Relaxed structures from a DFT study of CH4 adsorbed on bare InP(110)

They can include metastable forms and reference structures, such as a clean host or a free molecule. Learned potentials proposed many of the starting structures, and made any amorphous part.

A slab (CH4In30P30), relaxed in r2SCAN+rVV10 with the first 24 atoms held:
65
Lattice="12.4857 0 0 0 11.7716 0 0 0 26" pbc="T T F"
P 2.082 1.655 5
P 6.243 1.657 5.001
P 10.404 1.655 5
P 2.081 7.543 5.002
P 6.243 7.545 5.001
P 10.405 7.543 5.002
In 0 0.414 5.651
In 4.163 0.413 5.651
In 8.323 0.413 5.651
In 0 6.3 5.651
In 4.162 6.301 5.651
In 8.323 6.301 5.651
In 2.083 2.927 7.23
In 6.243 2.928 7.231
In 10.403 2.927 7.23
In 2.08 8.813 7.234
In 6.243 8.815 7.232
In 10.406 8.813 7.234
P 0 4.403 7.308
P 4.162 4.407 7.311
P 8.323 4.407 7.311
P 0 10.293 7.313
P 4.161 10.292 7.313
P 8.325 10.292 7.313
In 0.001 0.01 9.392
In 4.162 0.009 9.394
In 8.322 0.01 9.392
P 2.082 1.508 9.388
P 6.242 1.508 9.389
P 10.404 1.506 9.388
In -0.001 5.896 9.385
In 4.161 5.897 9.39
In 8.323 5.898 9.388
P 2.08 7.395 9.392
P 6.242 7.396 9.39
P 10.405 7.395 9.391
In 2.079 2.927 11.545
In 6.242 2.925 11.549
In 10.403 2.927 11.542
P 4.161 4.404 11.465
P 8.322 4.403 11.462
P 12.484 4.404 11.46
In 6.24 8.815 11.548
In 10.405 8.816 11.548
P 0.001 10.293 11.473
P 4.161 10.296 11.473
P 8.322 10.292 11.472
In 2.083 8.815 11.551
In 8.321 0.418 13.13
In 12.484 0.422 13.127
In 4.161 6.296 13.125
In 8.33 6.295 13.121
In 12.482 6.295 13.121
In 4.159 0.4 13.162
P 2.077 1.666 13.775
P 6.242 1.662 13.779
P 10.402 1.662 13.776
P 2.078 7.533 13.778
P 6.247 7.531 13.774
P 10.406 7.54 13.778
H 4.849 10.042 15.033
H 3.104 10.401 15.249
C 4.086 10.407 15.724
H 4.333 11.405 16.084
H 4.054 9.72 16.57

A slab (CH4In30P30), relaxed in r2SCAN+rVV10 with the first 24 atoms held:
65
Lattice="12.4857 0 0 0 11.7716 0 0 0 26" pbc="T T F"
P 2.082 1.655 5
P 6.243 1.657 5.001
P 10.404 1.655 5
P 2.081 7.543 5.002
P 6.243 7.545 5.001
P 10.405 7.543 5.002
In 0 0.414 5.651
In 4.163 0.413 5.651
In 8.323 0.413 5.651
In 0 6.3 5.651
In 4.162 6.301 5.651
In 8.323 6.301 5.651
In 2.083 2.927 7.23
In 6.243 2.928 7.231
In 10.403 2.927 7.23
In 2.08 8.813 7.234
In 6.243 8.815 7.232
In 10.406 8.813 7.234
P 0 4.403 7.308
P 4.162 4.407 7.311
P 8.323 4.407 7.311
P 0 10.293 7.313
P 4.161 10.292 7.313
P 8.325 10.292 7.313
In 0.002 0.01 9.392
In 4.163 0.009 9.394
In 8.323 0.009 9.392
P 2.082 1.508 9.388
P 6.243 1.508 9.389
P 10.405 1.506 9.388
In 4.162 5.897 9.389
In 8.324 5.899 9.388
In 12.484 5.896 9.385
P 2.08 7.394 9.391
P 6.242 7.396 9.39
P 10.405 7.396 9.391
In 2.079 2.926 11.546
In 6.243 2.926 11.546
In 10.405 2.928 11.542
P -0.001 4.405 11.461
P 4.162 4.403 11.465
P 8.324 4.404 11.461
In 2.083 8.814 11.548
In 6.241 8.814 11.549
In 10.406 8.816 11.549
P 0.002 10.294 11.473
P 4.162 10.295 11.474
P 8.323 10.292 11.473
In -0.001 0.421 13.13
In 8.323 0.42 13.128
In 4.162 6.296 13.124
In 8.332 6.294 13.122
In 12.483 6.295 13.122
In 4.161 0.401 13.16
P 2.078 1.665 13.775
P 6.244 1.663 13.776
P 10.404 1.663 13.777
P 2.079 7.532 13.776
P 6.249 7.529 13.775
P 10.407 7.541 13.778
H 3.373 10.21 15.056
H 5.153 10.123 15.217
C 4.225 10.418 15.707
H 4.254 11.469 15.995
H 4.104 9.813 16.605

A slab (CH4In30P30), relaxed in r2SCAN+rVV10 with the first 24 atoms held:
65
Lattice="12.4857 0 0 0 11.7716 0 0 0 26" pbc="T T F"
P 2.082 1.655 5
P 6.243 1.657 5.001
P 10.404 1.655 5
P 2.081 7.543 5.002
P 6.243 7.545 5.001
P 10.405 7.543 5.002
In 0 0.414 5.651
In 4.163 0.413 5.651
In 8.323 0.413 5.651
In 0 6.3 5.651
In 4.162 6.301 5.651
In 8.323 6.301 5.651
In 2.083 2.927 7.23
In 6.243 2.928 7.231
In 10.403 2.927 7.23
In 2.08 8.813 7.234
In 6.243 8.815 7.232
In 10.406 8.813 7.234
P 0 4.403 7.308
P 4.162 4.407 7.311
P 8.323 4.407 7.311
P 0 10.293 7.313
P 4.161 10.292 7.313
P 8.325 10.292 7.313
In 0.001 0.01 9.392
In 4.162 0.008 9.394
In 8.322 0.01 9.392
P 2.082 1.508 9.389
P 6.242 1.508 9.389
P 10.404 1.506 9.388
In -0.001 5.896 9.385
In 4.162 5.897 9.39
In 8.323 5.899 9.388
P 2.08 7.394 9.391
P 6.242 7.396 9.391
P 10.405 7.396 9.391
In 2.08 2.926 11.547
In 6.242 2.926 11.547
In 10.403 2.927 11.542
P 4.161 4.404 11.466
P 8.323 4.404 11.462
P 12.484 4.404 11.46
In 2.082 8.814 11.549
In 6.239 8.815 11.549
In 10.404 8.816 11.548
P 0 10.293 11.473
P 4.161 10.296 11.474
P 8.322 10.293 11.473
In 0 0.421 13.129
In 8.322 0.42 13.129
In 4.161 6.297 13.125
In 8.327 6.296 13.121
In 12.479 6.294 13.12
In 4.16 0.399 13.162
P 2.078 1.664 13.776
P 6.243 1.663 13.777
P 10.403 1.662 13.776
P 2.075 7.531 13.775
P 6.245 7.533 13.776
P 10.404 7.54 13.778
H 3.252 10.203 15.134
H 5.044 10.207 15.144
C 4.144 10.419 15.724
H 4.14 11.451 16.073
H 4.141 9.752 16.586

A slab (CH4In30P30), relaxed in r2SCAN+rVV10 with the first 24 atoms held:
65
Lattice="12.4857 0 0 0 11.7716 0 0 0 26" pbc="T T F"
P 2.082 1.655 5
P 6.243 1.657 5.001
P 10.404 1.655 5
P 2.081 7.543 5.002
P 6.243 7.545 5.001
P 10.405 7.543 5.002
In 0 0.414 5.651
In 4.163 0.413 5.651
In 8.323 0.413 5.651
In 0 6.3 5.651
In 4.162 6.301 5.651
In 8.323 6.301 5.651
In 2.083 2.927 7.23
In 6.243 2.928 7.231
In 10.403 2.927 7.23
In 2.08 8.813 7.234
In 6.243 8.815 7.232
In 10.406 8.813 7.234
P 0 4.403 7.308
P 4.162 4.407 7.311
P 8.323 4.407 7.311
P 0 10.293 7.313
P 4.161 10.292 7.313
P 8.325 10.292 7.313
In 0.002 0.01 9.392
In 4.162 0.008 9.394
In 8.323 0.009 9.392
P 2.082 1.508 9.389
P 6.243 1.508 9.389
P 10.405 1.506 9.387
In 0 5.895 9.385
In 4.162 5.897 9.39
In 8.324 5.899 9.388
P 2.081 7.394 9.391
P 6.243 7.396 9.39
P 10.406 7.395 9.391
In 2.082 2.925 11.547
In 6.244 2.926 11.546
In 10.406 2.927 11.542
P 0.001 4.403 11.461
P 4.163 4.404 11.466
P 8.325 4.404 11.461
In 2.084 8.815 11.549
In 6.241 8.814 11.549
In 10.406 8.816 11.548
P 0.002 10.293 11.472
P 4.163 10.295 11.474
P 8.323 10.293 11.473
In 0.002 0.42 13.129
In 8.324 0.421 13.128
In 4.163 6.297 13.125
In 8.329 6.295 13.121
In 12.481 6.295 13.12
In 4.164 0.399 13.162
P 2.081 1.663 13.777
P 6.246 1.664 13.776
P 10.406 1.662 13.776
P 2.077 7.532 13.775
P 6.248 7.532 13.776
P 10.406 7.54 13.778
H 3.321 10.165 15.118
H 5.111 10.244 15.16
C 4.193 10.415 15.724
H 4.139 11.445 16.076
H 4.202 9.746 16.584
